Relaxed structures from a DFT study of gaseous Rh(thd)(CO)2; name: dicarbonyl(2,2,6,6-tetramethyl-3,5-heptanedionato)rhodium

They can include metastable forms and fragments. An ion may have rearranged or come apart. Learned potentials proposed many of the starting structures.

The neutral form of Rh(thd)(CO)2 (13 C, 19 H, 4 O and 1 Rh atoms, singlet), relaxed in ωB97X-D3(BJ):
37
pbc="F F F"
Rh 1.645 1.836 1.528
C 2.52 -2.546 -0.048
C 1.757 -1.655 -1.047
C 0.724 -2.506 -1.794
C 2.744 -1.048 -2.061
C 1.136 -0.494 -0.25
O 1.998 0.214 0.365
C -0.252 -0.281 -0.236
C -0.91 0.747 0.46
C -2.441 0.892 0.411
C -2.757 2.289 -0.153
C -3.129 -0.17 -0.455
C -2.962 0.784 1.856
O -0.341 1.633 1.177
H 3.014 -3.372 -0.583
H 1.834 -2.981 0.696
H 3.287 -1.967 0.486
H 0.162 -1.913 -2.533
H 0.006 -2.978 -1.106
H 1.242 -3.311 -2.339
H 3.513 -0.452 -1.55
H 2.219 -0.395 -2.778
H 3.24 -1.851 -2.629
H -0.866 -0.965 -0.808
H -2.38 2.393 -1.183
H -3.847 2.449 -0.17
H -2.297 3.074 0.464
H -4.217 -0.001 -0.441
H -2.797 -0.121 -1.504
H -2.945 -1.188 -0.078
H -4.055 0.92 1.872
H -2.735 -0.206 2.285
H -2.504 1.551 2.496
C 1.288 3.322 2.588
O 1.035 4.229 3.231
C 3.473 1.998 1.831
O 4.598 2.071 1.998

The cation of Rh(thd)(CO)2 (13 C, 19 H, 4 O and 1 Rh atoms, charge +1, doublet), relaxed in ωB97X-D3(BJ):
37
pbc="F F F"
Rh 0.939 2.096 1.649
C 2.955 -1.955 0.454
C 2.211 -1.243 -0.694
C 1.509 -2.287 -1.571
C 3.208 -0.439 -1.553
C 1.234 -0.25 -0.063
O 1.821 0.644 0.663
C -0.148 -0.327 -0.266
C -1.109 0.532 0.277
C -2.604 0.366 0.001
C -3.109 1.672 -0.646
C -2.907 -0.814 -0.93
C -3.305 0.143 1.357
O -0.846 1.532 1.052
H 3.673 -2.673 0.032
H 2.256 -2.513 1.097
H 3.512 -1.24 1.077
H 0.972 -1.825 -2.414
H 0.803 -2.904 -0.994
H 2.266 -2.963 -1.994
H 3.768 0.286 -0.946
H 2.692 0.101 -2.362
H 3.929 -1.13 -2.014
H -0.507 -1.127 -0.901
H -2.599 1.865 -1.603
H -4.187 1.584 -0.85
H -2.955 2.535 0.016
H -3.994 -0.874 -1.087
H -2.438 -0.692 -1.918
H -2.584 -1.774 -0.498
H -4.387 0.027 1.192
H -2.939 -0.772 1.85
H -3.151 0.995 2.034
C 0.015 3.549 2.632
O -0.56 4.351 3.168
C 2.757 2.636 2.229
O 3.809 2.893 2.523

The anion of Rh(thd)(CO)2 (13 C, 19 H, 4 O and 1 Rh atoms, charge -1, doublet), relaxed in ωB97X-D3(BJ):
37
pbc="F F F"
Rh -1.707 -2.24 -1.41
C 2.857 -0.505 -2.117
C 2.505 -0.597 -0.622
C 3.156 0.576 0.122
C 3.041 -1.92 -0.049
C 0.955 -0.644 -0.517
O 0.433 -1.609 -1.123
C 0.265 0.348 0.219
C -1.142 0.397 0.366
C -1.797 1.527 1.209
C -2.594 0.848 2.336
C -2.762 2.286 0.283
C -0.801 2.519 1.823
O -1.964 -0.407 -0.135
H 2.484 0.439 -2.55
H 3.951 -0.541 -2.259
H 2.396 -1.337 -2.667
H 4.251 0.533 -0.004
H 2.811 1.547 -0.266
H 2.941 0.542 1.202
H 2.801 -2.007 1.024
H 2.582 -2.773 -0.57
H 4.137 -1.975 -0.164
H 0.852 1.121 0.703
H -1.922 0.297 3.015
H -3.142 1.601 2.93
H -3.314 0.132 1.915
H -3.482 1.589 -0.17
H -2.212 2.785 -0.532
H -3.314 3.057 0.848
H -0.097 2.019 2.507
H -0.216 3.04 1.048
H -1.348 3.283 2.401
C -3.416 -2.282 -2.106
O -4.475 -2.597 -2.476
C -1.367 -3.998 -1.858
O -1.345 -5.052 -2.355
